Relaxed structures: Fm-3m NaBr(110) on R-3m NaErS2(10-14)

4 cells of NaBr(110) on 3 of NaErS2(10-14), with [1-10] along [20-2-1]; the film is strained by −0.3% and −4.5% in the plane and +2.5% along its normal. The learned potential PET-MAD placed the film on the substrate, for up to three pairs of terminations. DFT then relaxed up to 6 Å on each side of the interface, with the rest of the substrate held and the rest of the film rigid, and the same atoms of each slab alone.

The interface (36 Br, 21 Er, 57 Na and 42 S atoms), relaxed in r2SCAN+rVV10:
156
Lattice="0 7.9543 0 -11.7419 0 0 0 0 50.4" pbc="T T F"
S -9.782 6.401 6.634
S -5.868 6.401 6.634
S -1.954 6.401 6.634
S -9.784 2.152 6.841
S -5.87 2.152 6.841
S -1.956 2.152 6.841
Na -11.739 4.329 6.761
Na -7.825 4.329 6.761
Na -3.911 4.329 6.761
Er -7.827 0.222 6.928
Er -3.913 0.222 6.928
Er 0.001 0.222 6.928
S -7.828 0.381 9.574
S -3.914 0.381 9.574
S 0 0.381 9.574
Er -9.785 2.307 9.574
Er -5.871 2.307 9.574
Er -1.957 2.307 9.574
Na -9.786 6.241 9.567
Na -5.872 6.241 9.567
Na -1.958 6.241 9.567
S -7.829 4.182 9.666
S -3.915 4.182 9.666
S -0.001 4.182 9.666
S -9.785 2.354 12.342
S -5.871 2.354 12.342
S -1.957 2.354 12.342
Na -7.828 0.251 12.421
Na -3.914 0.251 12.421
Na 0 0.251 12.421
Er -7.828 4.228 12.421
Er -3.914 4.228 12.421
Er 0 4.228 12.421
S -9.785 6.102 12.5
S -5.871 6.102 12.5
S -1.957 6.102 12.5
S -7.828 4.28 15.131
S -3.914 4.28 15.131
S 0 4.28 15.131
Na -9.785 2.177 15.21
Na -5.871 2.177 15.21
Na -1.957 2.177 15.21
Er -9.785 6.154 15.21
Er -5.871 6.154 15.21
Er -1.957 6.154 15.21
S -7.828 0.073 15.29
S -3.914 0.073 15.29
S 0 0.073 15.29
S -9.785 6.206 17.921
S -5.871 6.206 17.921
S -1.957 6.206 17.921
Er -7.828 0.125 18
Er -3.914 0.125 18
Er 0 0.125 18
Na -7.828 4.103 18
Na -3.914 4.103 18
Na 0 4.103 18
S -9.785 1.999 18.079
S -5.871 1.999 18.079
S -1.957 1.999 18.079
S -11.74 0.194 20.661
S -7.812 0.18 20.744
S -3.928 0.181 20.742
S -11.738 3.929 20.673
Er -9.753 2.038 20.789
Er -1.986 2.038 20.784
Na -9.748 6.049 20.784
Na -1.991 6.048 20.773
Er -5.87 2.05 20.904
Na -5.869 6.038 20.912
S -7.804 3.932 20.967
S -3.937 3.93 20.957
Er 0 4.107 23.204
Na -0.006 7.933 23.355
S -9.886 2.163 23.478
S -1.854 2.163 23.467
S -9.852 5.858 23.61
S -1.892 5.859 23.58
S -5.866 2.143 23.692
Er -7.924 4.042 23.671
Er -3.809 4.043 23.66
Na -7.96 7.951 23.745
Na -3.768 7.952 23.734
S -5.863 5.747 24.187
Br -2.988 3.855 26.549
Na -5.829 7.672 26.514
Br -8.692 3.85 26.559
Br -8.764 7.879 26.644
Br -2.883 7.879 26.632
Na -5.843 3.91 26.656
Na -11.682 7.761 26.716
Na -11.706 3.813 26.795
Br -5.829 1.843 28.702
Na -8.72 1.855 28.716
Na -2.938 1.855 28.706
Na -8.731 5.881 28.692
Na -2.931 5.884 28.684
Br -11.701 1.84 28.755
Br -11.701 5.812 28.759
Br -5.831 5.846 28.778
Na -11.7 3.84 30.911
Na -5.827 3.836 30.868
Br -8.772 3.859 30.855
Br -2.885 3.859 30.851
Na -11.703 7.823 30.91
Br -8.776 7.833 30.889
Na -5.83 7.843 30.878
Br -2.885 7.833 30.887
Br -11.7 1.864 33.017
Na -8.765 1.864 33.017
Br -5.83 1.864 33.017
Na -2.894 1.864 33.017
Br -11.7 5.841 33.017
Na -8.765 5.841 33.017
Br -5.83 5.841 33.017
Na -2.894 5.841 33.017
Na -11.7 3.853 35.152
Br -8.765 3.853 35.152
Na -5.83 3.853 35.152
Br -2.894 3.853 35.152
Na -11.7 7.83 35.152
Br -8.765 7.83 35.152
Na -5.83 7.83 35.152
Br -2.894 7.83 35.152
Br -11.7 1.864 37.287
Na -8.765 1.864 37.287
Br -5.83 1.864 37.287
Na -2.894 1.864 37.287
Br -11.7 5.841 37.287
Na -8.765 5.841 37.287
Br -5.83 5.841 37.287
Na -2.894 5.841 37.287
Na -11.704 3.854 39.387
Br -8.766 3.851 39.439
Na -5.833 3.854 39.387
Br -2.895 3.851 39.439
Na -11.704 7.831 39.387
Br -8.766 7.828 39.439
Na -5.833 7.831 39.387
Br -2.895 7.828 39.439
Br -11.699 1.865 41.515
Br -5.828 1.865 41.515
Br -11.699 5.842 41.515
Br -5.828 5.842 41.515
Na -8.76 1.867 41.638
Na -2.889 1.867 41.638
Na -8.76 5.844 41.638
Na -2.889 5.844 41.638
Na -11.7 3.853 43.52
Na -5.829 3.853 43.52
Na -11.7 7.83 43.52
Na -5.829 7.83 43.52
Br -8.763 3.851 43.746
Br -2.892 3.851 43.746
Br -8.763 7.829 43.746
Br -2.892 7.829 43.746

The strained slab of Fm-3m NaBr(110) alone (36 Br and 36 Na atoms), relaxed in r2SCAN+rVV10:
72
Lattice="0 7.9543 0 -11.7419 0 0 0 0 30.24" pbc="T T F"
Br -8.762 3.867 6.531
Br -2.889 3.869 6.528
Br -8.763 7.841 6.528
Br -2.893 7.841 6.53
Na -11.698 3.869 6.749
Na -5.832 3.866 6.745
Na -11.707 7.84 6.747
Na -5.83 7.841 6.745
Na -8.762 1.877 8.622
Na -2.893 1.882 8.621
Na -8.761 5.857 8.628
Na -2.889 5.858 8.628
Br -11.699 1.878 8.752
Br -5.83 1.876 8.752
Br -11.699 5.855 8.758
Br -5.826 5.854 8.753
Br -8.759 3.863 10.835
Br -2.892 3.864 10.834
Br -8.767 7.84 10.834
Br -2.893 7.842 10.835
Na -11.697 3.865 10.883
Na -5.827 3.865 10.881
Na -11.707 7.844 10.884
Na -5.835 7.843 10.881
Br -11.696 1.876 12.983
Na -8.761 1.876 12.983
Br -5.825 1.876 12.983
Na -2.89 1.876 12.983
Br -11.696 5.853 12.983
Na -8.761 5.853 12.983
Br -5.825 5.853 12.983
Na -2.89 5.853 12.983
Na -11.696 3.864 15.118
Br -8.761 3.864 15.118
Na -5.825 3.864 15.118
Br -2.89 3.864 15.118
Na -11.696 7.842 15.118
Br -8.761 7.842 15.118
Na -5.825 7.842 15.118
Br -2.89 7.842 15.118
Br -11.696 1.876 17.253
Na -8.761 1.876 17.253
Br -5.825 1.876 17.253
Na -2.89 1.876 17.253
Br -11.696 5.853 17.253
Na -8.761 5.853 17.253
Br -5.825 5.853 17.253
Na -2.89 5.853 17.253
Na -11.7 3.866 19.353
Br -8.762 3.863 19.405
Na -5.829 3.866 19.353
Br -2.891 3.863 19.405
Na -11.7 7.843 19.353
Br -8.762 7.84 19.405
Na -5.829 7.843 19.353
Br -2.891 7.84 19.405
Br -11.695 1.877 21.482
Br -5.824 1.877 21.482
Br -11.695 5.854 21.482
Br -5.824 5.854 21.482
Na -8.756 1.879 21.604
Na -2.885 1.879 21.604
Na -8.756 5.856 21.604
Na -2.885 5.856 21.604
Na -11.695 3.865 23.486
Na -5.824 3.865 23.486
Na -11.695 7.842 23.486
Na -5.824 7.842 23.486
Br -8.758 3.863 23.712
Br -2.887 3.863 23.712
Br -8.758 7.841 23.712
Br -2.887 7.841 23.712
